Relaxed structures: Ru3Y on amorphous ZrO2

The learned potential PET-MAD made the oxide and the electrode by melting and quenching. DFT then relaxed the atoms toward forces of 0.1 eV/Å.

A periodic stack of oxide and electrode (O84Ru50Y16Zr42), relaxed in r2SCAN:
192
Lattice="10.5 0 0 0 10.5 0 0 0 26.7123" pbc="T T T"
Zr 5.145 5.939 0.037
O 5.899 10.271 0.034
O 8.823 0.522 0.06
Zr 4.155 9.183 0.306
Zr 3.424 2.311 0.548
Zr 1.376 5.741 0.476
Zr 9.619 9.076 0.835
O 8.365 7.326 0.916
Zr 10.248 2.081 1.02
O 0.92 3.909 1.247
O 0.554 7.47 1.341
O 3.574 0.254 1.397
Zr 7.007 0.709 1.379
O 0.435 0.117 1.509
O 5.329 7.856 1.498
O 5.365 2.411 1.572
O 8.171 2.494 1.636
Zr 6.902 4.053 2.004
O 5.241 5.386 1.998
O 7.978 9.518 2.057
O 2.434 5.744 2.377
O 2.866 8.524 2.365
O 2.694 2.21 2.458
Zr 7.232 7.629 2.563
Zr 2.058 10.411 2.764
O 7.895 5.614 2.936
Zr 4.074 6.922 3.028
O 0.047 2.284 3.114
O 6.168 0.579 3.311
Zr 1.559 3.822 3.357
Zr 1.141 7.293 3.396
Zr 4.597 2.053 3.574
O 0.217 5.428 3.597
O 6.269 3.409 3.875
O 0.72 9.26 3.885
O 5.681 7.309 4.151
O 3.523 3.76 4.257
O 8.805 0.307 4.445
O 3.207 0.514 4.378
O 8.212 7.852 4.382
O 2.76 7.195 4.615
Zr 9.025 5.847 4.688
Zr 9.871 2.025 5.095
O 8.884 3.897 5.131
O 1.18 3.113 5.247
Zr 6.931 0.364 5.255
O 0.034 7.261 5.376
O 5.241 1.677 5.566
Zr 9.843 9.335 5.603
Zr 6.818 3.645 5.777
O 5.461 9.546 5.878
O 7.33 5.736 5.965
Zr 6.518 7.681 6.029
O 0.219 0.559 6.155
O 7.824 1.919 6.217
Zr 3.753 0.198 6.294
Zr 3.04 3.63 6.298
O 2.068 5.37 6.45
Zr 1.788 7.375 6.647
O 7.905 9.264 6.571
O 5.079 4.143 6.679
O 3.049 8.957 6.981
O 2.873 1.794 7.2
O 5.658 7.222 7.747
Ru 2.329 5.4 8.44
Y 5.12 5.086 8.642
Ru 0.524 9.04 8.558
Y 8.163 9.401 8.892
Y 4.022 8.291 8.995
Y 1.793 2.058 9.166
Ru 10.287 7.377 9.883
Ru 0.609 4.92 9.987
Ru 6.792 6.899 10.227
Ru 4.486 0.213 10.466
Ru 9.989 0.335 10.532
Ru 4.86 2.705 10.501
Ru 1.946 10.076 10.526
Ru 7.057 1.174 10.676
Ru 8.753 5.395 10.689
Ru 9.49 2.739 10.844
Ru 3.087 4.338 10.827
Ru 2.207 6.81 10.814
Ru 6.973 3.761 10.905
Ru 6.175 9.085 11.141
Ru 4.664 6.386 11.371
Ru 8.667 7.665 11.944
Ru 3.022 1.645 11.957
Ru 1.016 3.44 12.021
Ru 0.511 8.626 11.971
Ru 8.359 10.066 12.131
Ru 0.207 6.015 12.379
Ru 6.996 5.932 12.651
Y 3.383 8.809 12.776
Ru 5.734 0.579 12.866
Ru 7.873 2.078 12.881
Ru 8.769 4.274 13.109
Ru 2.627 5.397 13.075
Y 0.354 1.005 13.241
Y 5.244 3.515 13.283
Ru 4.662 6.382 14.018
Ru 2.502 2.984 14.148
Y 6.518 8.544 14.221
Ru 9.07 6.552 14.329
Ru 9.87 8.896 14.316
Ru 3.577 0.803 14.356
Ru 0.394 4.442 14.449
Ru 8.153 0.309 14.608
Ru 7.08 5.301 15.165
Y 1.424 6.981 15.218
Ru 5.948 1.217 15.394
Ru 1.846 9.856 15.442
Ru 3.279 4.827 15.635
Ru 3.909 8.202 15.806
Y 8.722 2.913 15.91
Ru 1.01 1.929 16.026
Ru 10.036 0.087 16.202
Ru 5.729 3.546 16.26
Ru 5.216 6.287 16.511
Ru 3.515 2.165 16.574
Ru 9.527 5.549 16.638
Ru 7.18 9.839 16.746
Ru 4.364 10.319 16.688
Ru 7.438 7.448 16.77
Ru 1.221 4.214 17.007
Y 9.882 8.18 17.738
Y 7.174 5.097 18.443
Y 6.005 1.595 18.509
Y 3.788 4.55 18.515
Y 1.343 1.525 18.757
Y 5.477 8.48 18.901
Zr 0.366 5.178 19.081
O 0.638 7.318 19.36
O 4.734 6.411 19.526
O 5.539 3.517 19.779
O 5.347 0.009 20.045
O 0.2 3.078 20.271
O 2.251 5.105 20.282
O 1.748 10.382 20.336
O 8.33 5.211 20.508
O 7.268 8.643 20.573
O 7.848 1.717 20.679
O 3.103 2.225 20.958
Zr 1.263 8.369 20.963
O 3.544 8.578 21.026
Zr 3.582 0.132 21.222
Zr 3.721 6.51 21.245
Zr 8.802 3.368 21.452
Zr 7.894 6.998 21.532
Zr 7.057 10.476 21.488
Zr 1.701 3.648 21.64
Zr 5.119 3.171 21.697
O 9.772 7.94 21.667
O 5.908 6.709 22.018
O 5.483 1.246 22.197
O 3.654 4.55 22.239
O 0.014 4.664 22.345
O 6.89 3.779 22.472
O 5.92 9.528 23.082
O 8.411 10.391 23.062
O 1.301 8.557 23.157
O 3.231 0.376 23.259
O 9.252 2.67 23.293
O 3.698 6.844 23.422
O 7.884 7.6 23.545
Zr 9.748 8.814 23.529
O 1.791 3.237 23.773
Zr 5.73 7.625 23.86
O 4.761 2.927 23.986
Zr 5.166 0.622 24.223
O 0.099 0.195 24.312
Zr 3.387 4.522 24.326
Zr 10.312 4.366 24.405
O 8.322 4.999 24.385
Zr 6.667 3.809 24.578
O 5.285 5.35 24.647
Zr 8.905 1.243 24.719
Zr 2.44 7.756 24.66
O 6.887 1.738 24.847
Zr 1.945 0.658 24.877
O 4.358 8.88 24.942
O 1.741 5.713 24.976
Zr 8.529 6.726 25.604
O 9.501 8.593 25.601
O 3.872 1.108 25.7
O 9.736 2.814 25.779
O 6.431 7.216 25.775
O 2.111 9.422 25.887
O 10.075 5.536 26.246
O 3.597 4.237 26.445
O 1.568 1.814 26.503
O 3.314 7.011 26.573
O 6.71 4.479 26.67

A periodic stack of oxide and electrode (O84Ru50Y16Zr42), relaxed in r2SCAN:
192
Lattice="10.5 0 0 0 10.5 0 0 0 26.1802" pbc="T T T"
O 7.829 10.126 0.027
Zr 1.911 3.798 0.112
Zr 6.779 5.801 0.234
O 2.67 1.764 0.49
Zr 9.258 3.393 0.534
O 0.287 4.952 0.929
O 3.005 6.959 1.063
Zr 9.051 9.007 1.204
O 0.131 7.464 1.335
O 8.367 5.089 1.508
O 10.489 2.347 1.624
Zr 1.895 8.699 1.617
O 5.385 1.507 1.674
O 7.596 2.581 1.677
O 0.288 9.996 1.717
O 3.171 3.939 1.863
O 5.852 5.425 2.126
Zr 3.489 1.914 2.413
O 3.053 10.23 2.352
O 8.363 7.573 2.636
O 8.396 10.368 2.637
Zr 10.091 5.941 2.663
Zr 3.43 5.885 2.842
Zr 10.252 0.997 3.084
Zr 7.207 4.245 3.122
Zr 6.753 0.978 3.391
O 5.881 9.485 3.435
O 1.416 5.344 3.474
O 2.409 7.925 3.516
O 1.689 2.033 3.605
O 9.148 4.58 3.901
Zr 6.846 7.769 3.924
O 4.475 1.042 4.056
O 8.669 1.855 4.138
Zr 3.868 9.451 4.097
O 6.138 2.984 4.229
O 4.813 7.171 4.197
O 10.221 6.968 4.551
O 0.313 10.2 4.604
O 3.464 4.596 4.668
O 7.028 5.723 4.776
Zr 1.744 3.406 5.057
Zr 1.892 6.533 5.27
O 6.777 0.725 5.482
O 7.727 8.452 5.511
Zr 9.831 8.756 5.595
Zr 5.019 5.58 5.73
Zr 9.122 5.457 5.782
O 3.113 10.008 5.797
Zr 5.047 1.975 5.874
Zr 8.537 1.649 6.19
O 0.299 2.16 6.168
O 0.63 4.907 6.185
O 2.875 2.211 6.347
O 1.027 8.319 6.581
Zr 1.459 0.429 6.679
O 3.421 6.477 6.658
O 5.024 3.821 6.818
O 8.614 3.755 6.794
O 9.563 10.408 6.906
O 9.197 7.026 7.058
O 6.081 6.168 7.363
Ru 6.407 1.036 7.906
Y 7.309 7.836 8.014
Y 0.144 3.532 8.187
Y 6.836 3.942 8.266
Y 3.481 2.73 8.562
Y 0.469 7.314 8.568
Y 4.234 6.303 8.855
Y 9.111 0.095 9.096
Ru 1.478 0.876 9.595
Y 3.956 9.884 9.769
Ru 6.017 1.641 10.178
Ru 9.637 5.183 10.269
Ru 1.999 5.408 10.427
Ru 4.767 3.913 10.545
Ru 7.164 5.939 10.493
Ru 8.887 7.797 10.502
Ru 5.837 8.008 10.683
Ru 0.815 9.381 10.699
Ru 9.287 2.275 10.761
Ru 1.129 3.105 10.767
Ru 7.25 3.613 11.108
Ru 6.896 10.092 11.073
Ru 2.99 7.542 11.339
Ru 3.511 1.793 11.436
Ru 0.471 6.919 11.643
Ru 5.024 5.914 12.005
Ru 9.229 10.026 12.008
Ru 2.983 4.088 12.443
Ru 2.792 9.918 12.722
Ru 5.235 0.408 12.811
Y 9.193 4.469 12.817
Y 0.659 1.482 12.993
Ru 5.296 3.125 13.05
Ru 4.793 8.362 12.992
Y 7.791 7.789 13.143
Ru 0.564 8.931 13.334
Y 7.806 1.56 13.384
Ru 3.276 1.788 14.028
Ru 10.427 6.488 14.141
Ru 1.34 4.119 14.182
Ru 6.023 5.747 14.16
Y 2.872 6.685 14.178
Ru 4.116 9.838 14.898
Ru 9.292 10.017 14.885
Ru 6.834 9.773 15.074
Ru 5.601 1.504 15.191
Ru 6.915 3.698 15.295
Ru 4.359 3.941 15.329
Ru 1.718 10.46 15.311
Ru 8.612 5.61 15.402
Ru 5.478 7.749 15.51
Ru 9.709 3.085 15.627
Ru 0.536 8.208 15.763
Ru 1.706 2.476 16.017
Ru 7.735 1.517 16.467
Ru 10.234 0.844 16.647
Ru 2.898 8.218 16.563
Y 0.715 5.344 16.775
Ru 6.306 5.64 16.771
Y 8.162 8.091 16.938
Ru 3.929 6.107 16.977
Y 3.865 0.701 17.41
Ru 5.673 3.156 17.424
Ru 8.19 3.915 17.459
Ru 3.1 3.682 17.551
Ru 1.128 9.663 17.898
O 0.615 5.72 18.862
O 7.95 9.028 18.944
O 4.532 10.137 19.186
Zr 2.511 6.549 19.323
O 3.046 4.563 19.506
O 5.82 3.29 19.571
O 8.596 4.141 19.659
O 1.397 8.425 19.727
Zr 9.88 9.16 19.73
Zr 6.232 9.429 19.967
Zr 3.961 3.067 20.326
O 9.566 0.43 20.526
Zr 10.166 5.209 20.511
O 9.394 7.076 20.503
Zr 2.865 9.659 20.47
O 2.788 1.371 20.731
O 3.77 7.554 20.65
Zr 7.085 3.824 21.046
O 6.827 0.425 21.118
O 6.661 7.788 21.123
O 1.493 5.986 21.275
O 4.676 9.598 21.687
O 5.805 5.114 21.998
O 5.367 2.535 22.064
O 1.508 10.077 22.052
Zr 8.663 0.526 22.235
O 3.053 3.653 22.212
O 8.627 5.056 22.164
Zr 8.36 7.096 22.299
Zr 5.011 7.382 22.316
Zr 1.713 1.739 22.431
O 8.027 2.53 22.376
O 0.503 3.797 22.4
O 9.293 8.995 22.411
Zr 5.414 0.639 22.765
Zr 1.977 5.354 23.05
O 10.294 1.368 23.173
O 2.245 7.616 23.424
Zr 0.614 8.729 23.434
O 10.225 6.771 23.461
O 3.176 0.932 23.587
Zr 9.37 3.455 23.634
O 4.016 5.937 23.595
O 6.871 7.317 23.625
Zr 4.843 3.905 23.664
O 7.028 10.348 23.654
O 4.688 8.602 24.021
O 5.296 1.85 24.679
O 3.116 3.787 24.741
O 8.885 4.972 25.088
Zr 6.583 8.756 25.087
O 8.245 2.37 25.223
O 0.326 3.178 25.172
O 6.033 4.489 25.19
O 1.663 5.855 25.165
Zr 3.452 7.329 25.213
O 10.413 8.653 25.288
Zr 3.609 0.478 25.492
Zr 10.191 6.511 25.553
O 2.639 9.194 25.856
O 5.351 10.181 25.999
O 5.423 7.25 26.069
O 8.114 7.465 26.074
Zr 6.706 1.383 26.169

A periodic stack of oxide and electrode (O84Ru50Y16Zr42), relaxed in r2SCAN:
192
Lattice="10.5 0 0 0 10.5 0 0 0 25.7545" pbc="T T T"
O 2.749 2.047 0.149
O 5.494 2.423 0.086
Zr 3.788 3.978 0.057
Zr 7.396 9.248 0.075
Zr 4.508 0.532 0.183
O 1.535 8.007 0.305
Zr 7.718 2.055 0.413
O 9.611 2.941 0.482
O 0.692 0.51 0.7
O 9.526 8.535 0.719
O 2.806 5.683 0.902
O 8.527 0.297 1.054
O 7.647 5.483 1.139
O 3.113 10.035 1.13
O 0.038 5.577 1.317
O 6.062 10.385 1.345
Zr 5.725 6.091 1.723
O 4.603 7.757 1.772
O 7.158 7.992 1.903
Zr 9.053 6.784 2.018
Zr 2.635 8.226 2.026
Zr 2.106 1.177 2.248
O 1.405 3.336 2.219
O 4.505 4.258 2.168
O 4.121 1.562 2.28
O 7.571 2.809 2.337
Zr 9.86 10.037 2.427
Zr 9.763 3.631 2.544
Zr 2.581 4.879 2.82
Zr 5.7 9.18 3.043
O 1.372 9.744 2.989
O 10.301 1.492 3.056
Zr 5.66 2.402 3.19
O 9.819 8.096 3.339
O 9.083 5.334 3.441
O 2.3 6.755 3.509
O 5.916 5.97 3.692
O 3.806 9.203 3.723
O 6.223 0.51 3.879
O 2.305 1.403 4.3
O 8.999 10.218 4.35
O 10.092 3.462 4.625
O 2.86 4.412 4.775
O 6.361 8.585 4.918
O 5.191 2.829 4.992
Zr 10.086 1.509 5.191
Zr 2.615 9.995 5.175
Zr 9.727 8.397 5.379
Zr 6.382 6.496 5.504
O 8.393 6.912 5.562
Zr 7.169 10.454 5.651
O 8.16 1.81 5.806
Zr 9.459 5.125 5.757
Zr 2.637 6.307 5.793
O 0.5 6.681 5.8
O 0.684 9.816 5.923
Zr 2.953 2.666 5.989
O 7.273 4.639 5.97
O 1.044 2.06 6.461
O 4.617 6.314 6.526
O 2.914 8.379 6.486
O 3.416 0.638 6.566
Zr 6.499 2.864 6.832
O 8.511 9.377 6.75
O 6.109 0.755 7.097
O 4.438 3.017 7.391
Ru 1.148 5.5 7.649
Ru 7.424 5.173 8.086
Y 1.337 8.958 8.097
Ru 9.56 4.201 8.336
Y 4.427 7.839 8.251
Ru 0.965 2.491 8.425
Y 4.415 0.991 8.64
Y 3.929 4.564 8.864
Y 8.319 9.259 8.923
Ru 9.929 6.704 9.371
Ru 6.869 3.185 9.688
Ru 6.936 6.767 9.759
Ru 9.31 2.241 9.944
Ru 2.108 6.709 9.922
Ru 0.967 4.415 9.977
Ru 0.998 0.634 10.139
Ru 7.262 0.826 10.452
Ru 5.784 9.036 10.589
Ru 3.128 9.389 10.567
Ru 2.49 2.461 10.666
Ru 8.639 4.837 10.661
Ru 0.559 8.663 10.913
Ru 4.513 6.848 11.044
Ru 4.825 2.99 11.11
Ru 6.143 5.017 11.351
Ru 8.652 7.753 11.393
Ru 9.475 0.03 11.532
Ru 4.851 0.617 11.753
Ru 0.248 6.205 11.764
Ru 2.646 4.914 11.892
Ru 2.431 7.52 12.348
Y 0.127 3.025 12.416
Ru 7.031 9.938 12.589
Y 7.277 2.354 12.727
Ru 6.652 7.378 12.702
Ru 4.522 8.791 12.956
Y 2.073 0.24 13.074
Ru 4.121 2.645 13.464
Y 8.423 5.345 13.582
Ru 9.433 0.623 13.837
Y 4.612 5.536 13.951
Ru 1.389 5.862 14.01
Y 9.922 8.378 14.063
Ru 5.308 0.511 14.296
Ru 2.078 3.475 14.332
Ru 2.644 8.15 14.805
Ru 6.835 7.415 15.06
Ru 7.406 9.811 15.139
Ru 5.985 2.741 15.329
Ru 0.574 1.781 15.412
Ru 8.489 2.63 15.35
Ru 10.446 4.37 15.514
Ru 3.16 0.901 15.559
Ru 4.963 8.899 15.614
Ru 1.157 9.923 16.083
Ru 6.625 4.954 16.159
Ru 8.803 6.045 16.336
Ru 9.24 0.158 16.404
Ru 4.49 6.53 16.616
Y 3.622 3.635 16.718
Y 1.199 6.808 16.813
Ru 3.2 8.917 17.307
Y 6.387 0.569 17.445
Ru 9.245 8.272 17.497
Y 8.977 3.225 17.983
Y 6.565 7.185 18.194
O 1.61 5.883 18.743
Zr 0.613 10.449 18.797
O 3.995 3.978 18.916
O 2.519 9.995 19.015
O 10.464 1.999 19.082
Zr 3.595 6.057 19.077
O 5.034 1.043 19.214
O 6.567 9.315 19.203
O 10.292 8.53 19.338
O 7.143 3.173 19.456
Zr 4.419 9.517 19.558
O 9.587 4.476 19.945
O 4.787 7.512 20.049
Zr 5.11 2.812 20.085
O 6.858 5.938 20.134
Zr 0.273 6.343 20.138
Zr 8.329 8.773 20.201
O 1.227 0.891 20.938
Zr 0.283 2.764 20.922
Zr 7.818 4.337 20.978
O 1.75 7.407 21.057
O 1.219 4.595 21.244
O 9.073 10.308 21.176
O 9.215 7.12 21.3
O 4.064 5.309 21.373
O 3.702 2.453 21.551
O 3.786 9.812 21.624
Zr 5.63 6.561 21.72
O 6.165 3.47 21.836
O 9.047 2.626 21.924
O 6.936 8.406 22.017
O 6.522 0.815 22.215
Zr 2.599 0.916 22.343
Zr 2.702 4.372 22.638
Zr 8.552 0.764 22.812
O 7.314 5.717 22.767
Zr 2.399 8.002 22.76
O 4.465 7.74 22.931
O 1.493 2.564 23.018
Zr 5.451 9.608 22.962
Zr 8.825 7.407 23.284
Zr 5.785 2.368 23.522
O 2.395 6.161 23.626
O 1.912 9.863 23.655
O 4.347 0.848 23.805
O 0.385 7.762 23.754
O 4.233 3.714 23.86
O 8.846 9.374 23.996
O 10.185 0.992 24.105
O 7.467 3.309 24.407
O 9.472 5.779 24.475
O 7.198 0.763 24.605
O 7.389 7.402 24.818
O 1.693 4.19 24.924
Zr 7.413 5.291 24.863
O 5.468 9.32 24.925
Zr 0.269 9.548 24.967
Zr 0.793 2.337 25.167
Zr 0.968 6.143 25.273
O 5.444 5.292 25.574

A periodic stack of oxide and electrode (O84Ru50Y16Zr42), relaxed in r2SCAN:
192
Lattice="10.5 0 0 0 10.5 0 0 0 25.3788" pbc="T T T"
O 5.78 4.091 0.018
Zr 7.062 9.018 0.035
O 7.868 0.398 0.088
Zr 7.439 5.426 0.103
O 8.299 3.306 0.192
Zr 3.601 9.996 0.194
Zr 6.458 2.039 0.308
Zr 4.123 6.555 0.269
O 10.173 1.696 0.935
O 2.767 5.45 1.088
O 8.314 7.469 1.082
O 2.264 0.438 1.234
O 0.142 4.252 1.202
O 10.031 9.504 1.282
O 3.647 8.291 1.383
O 4.747 1.755 1.534
O 0.437 7.108 1.566
O 6.094 9.362 1.914
O 5.443 6.346 2.008
O 7.875 4.803 2.065
O 7.348 1.869 2.285
Zr 9.096 3.057 2.259
Zr 0.653 0.399 2.366
Zr 1.249 5.431 2.43
Zr 9.448 7.983 2.806
Zr 3.798 2.395 3.087
Zr 4.643 7.85 3.167
Zr 6.595 0.224 3.366
Zr 6.596 5.267 3.516
O 9.945 1.563 3.621
O 2.474 4.137 3.57
O 2.071 1.503 3.659
O 10.263 4.147 3.712
O 2.928 6.903 3.705
O 0.411 9.411 3.843
O 8.227 9.478 3.788
O 5.1 3.858 3.909
O 7.993 6.811 3.944
O 0.171 6.649 4.021
O 5.071 1.364 4.28
O 5.601 9.161 4.495
O 5.358 6.492 4.683
Zr 0.959 2.868 4.837
O 7.642 4.081 4.843
O 7.565 1.211 5.102
Zr 3.618 5.144 5.086
Zr 9.375 0.021 5.246
Zr 1.408 7.98 5.221
Zr 9.288 5.6 5.402
Zr 6.184 2.657 5.536
Zr 7.113 8.032 5.555
O 2.702 3.314 5.915
O 2.804 9.407 6.075
O 0.185 1.406 6.216
O 2.486 6.349 6.184
O 0.191 4.287 6.289
O 5.049 4.321 6.527
O 7.525 6.218 6.474
O 8.061 9.503 6.606
Ru 9.896 8.284 6.902
O 5.636 8.138 7.045
O 5.367 1.413 7.057
Zr 4.551 9.86 7.076
Y 1.3 10.157 7.602
Y 3.731 2.876 7.837
Y 9.957 2.909 7.879
Y 1.192 5.939 7.889
Y 5.739 6.053 7.927
Ru 8.682 6.008 8.201
Ru 7.91 8.935 8.694
Y 6.545 1.124 9.523
Ru 7.698 4.08 9.48
Ru 3.631 10.337 9.482
Ru 9.515 10.472 9.636
Ru 1.192 1.428 9.725
Ru 10.003 7.604 9.664
Ru 3.426 5.128 9.823
Ru 3.585 7.867 9.993
Ru 1.417 3.864 10.133
Ru 5.514 3.896 10.332
Ru 7.659 7.097 10.432
Ru 9.133 2.272 10.524
Ru 9.848 5.078 10.452
Ru 5.859 8.811 10.511
Ru 3.651 2.067 10.722
Ru 1.53 6.567 10.946
Y 1.397 9.315 11.145
Ru 5.27 6.378 11.25
Ru 8.785 9.342 11.648
Ru 9.592 6.917 12.188
Y 0.97 1.722 12.328
Ru 5.647 2.144 12.322
Ru 3.95 10.491 12.297
Y 7.337 4.617 12.427
Ru 6.466 10.275 12.397
Ru 8.403 1.314 12.507
Y 3.371 4.551 12.548
Ru 3.698 7.845 12.577
Ru 7.018 7.668 12.821
Ru 1.571 7.272 13.498
Ru 10.264 9.203 13.629
Y 10.405 4.596 13.771
Ru 3.53 2.03 13.855
Ru 5.256 6.272 14.12
Ru 5.234 8.922 14.29
Ru 7.882 2.419 14.509
Ru 7.678 9.732 14.526
Y 2.441 10.064 14.618
Ru 9.123 7.183 14.726
Ru 10.09 0.849 14.801
Ru 5.708 0.974 14.766
Ru 5.445 3.561 14.75
Ru 1.457 2.479 15.029
Ru 7.651 4.956 15.224
Ru 3.227 4.785 15.372
Ru 0.807 6.6 15.631
Ru 6.938 7.431 15.765
Ru 9.45 3.14 16.252
Ru 5.425 5.344 16.495
Y 3.553 7.525 16.504
Ru 8.165 0.882 16.617
Ru 1.099 4.416 16.636
Ru 6.259 9.718 16.72
Y 9.665 9.088 16.756
Ru 6.862 3.124 16.924
Y 4.11 1.994 17.07
Y 8.978 5.626 17.621
Ru 3.306 4.527 17.834
O 4.747 6.984 18.235
O 10.293 3.579 18.328
Zr 9.927 1.38 18.432
Zr 6.519 7.874 18.657
O 0.022 9.801 18.709
O 5.787 2.254 18.756
O 3.002 1.193 18.898
O 5.231 9.698 18.932
Zr 6.917 0.516 19.128
O 7.331 6.019 19.056
O 2.618 8.272 19.131
O 10.417 6.41 19.37
Zr 6.587 4.181 19.499
O 4.602 4.56 19.583
O 2.214 4.841 19.727
Zr 3.588 6.462 19.844
O 7.719 9.082 19.913
O 8.652 1.554 19.992
Zr 0.603 8.296 19.953
Zr 3.473 10.06 20.017
Zr 3.268 2.96 20.095
Zr 0.243 4.42 20.156
O 8.589 4.278 20.693
O 1.357 2.74 21.02
O 5.206 6.738 20.976
O 1.753 9.722 21.153
O 6.645 0.542 21.359
O 3.782 1.28 21.385
O 6.232 3.34 21.414
O 2.404 7.075 21.543
O 10.026 8.371 21.629
O 4.329 9.186 21.826
Zr 8.007 2.207 21.926
Zr 8.201 9.224 21.921
O 3.459 3.925 22.043
O 0.255 5.366 21.987
O 7.542 7.247 22.172
Zr 8.684 5.554 22.382
O 8.924 0.499 22.781
Zr 5.455 7.506 22.773
Zr 5.183 0.484 22.857
Zr 2.327 2.094 22.94
Zr 2.137 5.448 22.855
Zr 2.202 8.748 22.899
O 9.189 3.422 23.045
Zr 5.28 3.878 23.211
O 6.477 9.268 23.287
O 7.007 5.041 23.4
O 6.615 2.062 23.567
O 4.208 5.773 23.64
O 2.988 0.106 23.652
O 0.591 1.573 23.918
O 4.169 2.268 23.865
O 1.64 3.837 23.979
O 1.5 6.894 24.086
O 3.825 8.247 24.234
O 8.814 8.774 24.244
O 0.819 9.283 24.341
O 9.293 5.819 24.443
Zr 9.778 0.165 24.686
Zr 10.296 3.321 24.749
O 6.169 7.103 24.893
O 5.403 0.125 25.005
Zr 10.298 7.589 25.109
